Relaxed structures: P63/mmc BN(0001) on R-3m KLaO2(0001)

9 cells of BN(0001) on 4 of KLaO2(0001), with [1-210] along [1-210]; the film is strained by −1.3% and −1.3% in the plane and −0.9% along its normal. The learned potential PET-MAD placed the film on the substrate, for up to three pairs of terminations. DFT then relaxed up to 6 Å on each side of the interface, with the rest of the substrate held and the rest of the film rigid, and the same atoms of each slab alone.

The interface (54 B, 12 K, 12 La, 54 N and 24 O atoms), relaxed in r2SCAN+rVV10:
156
Lattice="-7.4066 0 0 3.7033 -6.4143 0 0 0 51.2" pbc="T T F"
K -2.017 -3.305 6.843
K -3.869 -0.098 6.843
O -0.113 -4.34 8.406
O -1.964 -1.133 8.406
O -3.646 -4.242 8.6
O -5.497 -1.035 8.6
La 1.856 -5.339 9.544
La 0.004 -2.132 9.544
La -1.868 -5.351 9.785
La -3.72 -2.144 9.785
O 1.79 -3.244 10.84
O -0.061 -0.036 10.84
O 0.042 -6.388 10.919
O -1.809 -3.181 10.919
K -3.703 -4.276 12.746
K 0 -4.276 12.746
K -5.555 -1.069 12.746
K -1.852 -1.069 12.746
O -1.852 -5.345 14.63
O 1.852 -5.345 14.63
O -3.703 -2.138 14.63
O 0 -2.138 14.63
La -1.852 -3.207 15.829
La 1.852 -3.207 15.829
La -3.703 0 15.829
La 0 0 15.829
O -3.703 -4.276 17.027
O 0 -4.276 17.027
O -5.555 -1.069 17.027
O -1.852 -1.069 17.027
K -1.852 -5.345 18.912
K 1.852 -5.345 18.912
K -3.703 -2.138 18.912
K 0 -2.138 18.912
O -3.63 -6.373 20.849
O -5.482 -3.166 20.849
O -1.905 -3.239 20.753
O -3.757 -0.032 20.753
La 0.012 -4.27 21.86
La -1.839 -1.063 21.86
La -3.715 -4.284 22.132
La -5.567 -1.077 22.132
O 1.782 -5.386 23.069
O -0.069 -2.179 23.069
O -1.719 -5.269 23.295
O -3.569 -2.061 23.294
K 0.169 -6.315 24.775
K -1.681 -3.113 24.775
B -4.159 -5.27 27.898
B -1.692 -5.271 27.897
B 0.782 -5.266 27.914
N -2.924 -4.556 27.903
N -0.456 -4.556 27.894
N 2.014 -4.556 27.913
B -5.394 -3.131 27.906
B -2.927 -3.132 27.923
B -0.452 -3.129 27.914
N -4.159 -2.419 27.927
N -1.69 -2.419 27.91
N 0.779 -2.417 27.912
B -6.629 -0.992 27.898
B -4.161 -0.996 27.922
B -1.688 -0.991 27.914
N -5.393 -0.281 27.903
N -2.926 -0.279 27.909
N -0.457 -0.28 27.906
N -4.16 -5.277 31.197
N -1.691 -5.277 31.196
N 0.777 -5.277 31.196
B -2.926 -4.564 31.197
B -0.457 -4.564 31.196
B 2.012 -4.564 31.196
N -5.395 -3.139 31.198
N -2.926 -3.139 31.197
N -0.458 -3.138 31.196
B -4.161 -2.426 31.197
B -1.692 -2.426 31.196
B 0.777 -2.426 31.196
N -6.63 -1.001 31.197
N -4.161 -1.001 31.197
N -1.692 -1 31.196
B -5.395 -0.288 31.197
B -2.927 -0.288 31.196
B -0.457 -0.288 31.195
B -4.159 -5.279 34.482
B -1.69 -5.279 34.482
B 0.778 -5.279 34.482
N -2.925 -4.567 34.482
N -0.456 -4.567 34.482
N 2.013 -4.567 34.482
B -5.394 -3.141 34.482
B -2.925 -3.141 34.482
B -0.456 -3.141 34.482
N -4.159 -2.429 34.482
N -1.69 -2.429 34.482
N 0.778 -2.429 34.482
B -6.628 -1.003 34.482
B -4.159 -1.003 34.482
B -1.69 -1.003 34.482
N -5.394 -0.29 34.482
N -2.925 -0.29 34.482
N -0.456 -0.29 34.482
N -4.159 -5.279 37.689
N -1.69 -5.279 37.689
N 0.778 -5.279 37.689
B -2.925 -4.567 37.689
B -0.456 -4.567 37.689
B 2.013 -4.567 37.689
N -5.394 -3.141 37.689
N -2.925 -3.141 37.689
N -0.456 -3.141 37.689
B -4.159 -2.429 37.689
B -1.69 -2.429 37.689
B 0.778 -2.429 37.689
N -6.628 -1.003 37.689
N -4.159 -1.003 37.689
N -1.69 -1.003 37.689
B -5.394 -0.29 37.689
B -2.925 -0.29 37.689
B -0.456 -0.29 37.689
B -4.147 -5.28 41.001
B -1.678 -5.28 41.001
B 0.791 -5.28 41.001
N -2.913 -4.567 41
N -0.444 -4.567 41
N 2.025 -4.567 41
B -5.381 -3.142 41.001
B -2.913 -3.142 41.001
B -0.444 -3.142 41.001
N -4.147 -2.429 41
N -1.678 -2.429 41
N 0.791 -2.429 41
B -6.616 -1.004 41.001
B -4.147 -1.004 41.001
B -1.678 -1.004 41.001
N -5.381 -0.291 41
N -2.913 -0.291 41
N -0.444 -0.291 41
N -4.155 -5.273 44.305
N -1.687 -5.273 44.305
N 0.782 -5.273 44.305
B -2.921 -4.56 44.306
B -0.452 -4.56 44.306
B 2.017 -4.56 44.306
N -5.39 -3.135 44.305
N -2.921 -3.135 44.305
N -0.452 -3.135 44.305
B -4.155 -2.422 44.306
B -1.686 -2.422 44.306
B 0.783 -2.422 44.306
N -6.624 -0.997 44.305
N -4.155 -0.997 44.305
N -1.686 -0.997 44.305
B -5.389 -0.284 44.306
B -2.921 -0.284 44.306
B -0.452 -0.284 44.306

The strained slab of P63/mmc BN(0001) alone (54 B and 54 N atoms), relaxed in r2SCAN+rVV10:
108
Lattice="-7.4066 0 0 3.7033 -6.4143 0 0 0 30.24" pbc="T T F"
B -4.149 -5.275 6.91
B -1.68 -5.275 6.91
B 0.788 -5.275 6.91
N -2.915 -4.562 6.907
N -0.446 -4.562 6.907
N 2.023 -4.562 6.907
B -5.384 -3.137 6.91
B -2.915 -3.136 6.91
B -0.446 -3.136 6.91
N -4.149 -2.424 6.907
N -1.681 -2.424 6.907
N 0.788 -2.424 6.907
B -6.619 -0.998 6.91
B -4.15 -0.998 6.911
B -1.681 -0.998 6.91
N -5.384 -0.286 6.907
N -2.915 -0.286 6.907
N -0.446 -0.286 6.907
N -4.154 -5.284 10.213
N -1.685 -5.283 10.213
N 0.784 -5.283 10.213
B -2.92 -4.571 10.213
B -0.451 -4.57 10.213
B 2.018 -4.571 10.213
N -5.388 -3.145 10.213
N -2.919 -3.145 10.213
N -0.45 -3.145 10.213
B -4.154 -2.433 10.213
B -1.685 -2.432 10.213
B 0.784 -2.433 10.213
N -6.623 -1.007 10.213
N -4.154 -1.007 10.213
N -1.685 -1.007 10.213
B -5.388 -0.294 10.213
B -2.919 -0.294 10.213
B -0.451 -0.295 10.213
B -4.161 -5.274 13.518
B -1.692 -5.274 13.518
B 0.777 -5.274 13.518
N -2.927 -4.561 13.518
N -0.458 -4.561 13.518
N 2.011 -4.561 13.518
B -5.396 -3.135 13.518
B -2.927 -3.135 13.518
B -0.458 -3.135 13.518
N -4.161 -2.423 13.518
N -1.692 -2.423 13.518
N 0.776 -2.423 13.518
B -6.63 -0.997 13.518
B -4.161 -0.997 13.518
B -1.692 -0.997 13.518
N -5.396 -0.285 13.518
N -2.927 -0.285 13.518
N -0.458 -0.285 13.518
N -4.161 -5.274 16.725
N -1.692 -5.274 16.725
N 0.777 -5.274 16.725
B -2.927 -4.561 16.725
B -0.458 -4.561 16.725
B 2.011 -4.561 16.725
N -5.396 -3.135 16.725
N -2.927 -3.135 16.725
N -0.458 -3.135 16.725
B -4.161 -2.423 16.725
B -1.692 -2.423 16.725
B 0.776 -2.423 16.725
N -6.63 -0.997 16.725
N -4.161 -0.997 16.725
N -1.692 -0.997 16.725
B -5.396 -0.285 16.725
B -2.927 -0.285 16.725
B -0.458 -0.285 16.725
B -4.149 -5.274 20.037
B -1.68 -5.274 20.037
B 0.789 -5.274 20.037
N -2.915 -4.561 20.036
N -0.446 -4.561 20.036
N 2.023 -4.561 20.036
B -5.383 -3.136 20.037
B -2.915 -3.136 20.037
B -0.446 -3.136 20.037
N -4.149 -2.423 20.036
N -1.68 -2.423 20.036
N 0.789 -2.423 20.036
B -6.618 -0.998 20.037
B -4.149 -0.998 20.037
B -1.68 -0.998 20.037
N -5.383 -0.285 20.036
N -2.915 -0.285 20.036
N -0.446 -0.285 20.036
N -4.157 -5.268 23.341
N -1.688 -5.268 23.341
N 0.78 -5.268 23.341
B -2.923 -4.555 23.343
B -0.454 -4.555 23.343
B 2.015 -4.555 23.343
N -5.392 -3.129 23.341
N -2.923 -3.129 23.341
N -0.454 -3.129 23.341
B -4.157 -2.417 23.343
B -1.688 -2.417 23.343
B 0.781 -2.417 23.343
N -6.626 -0.991 23.341
N -4.157 -0.991 23.341
N -1.688 -0.991 23.341
B -5.391 -0.278 23.343
B -2.923 -0.278 23.343
B -0.454 -0.278 23.343
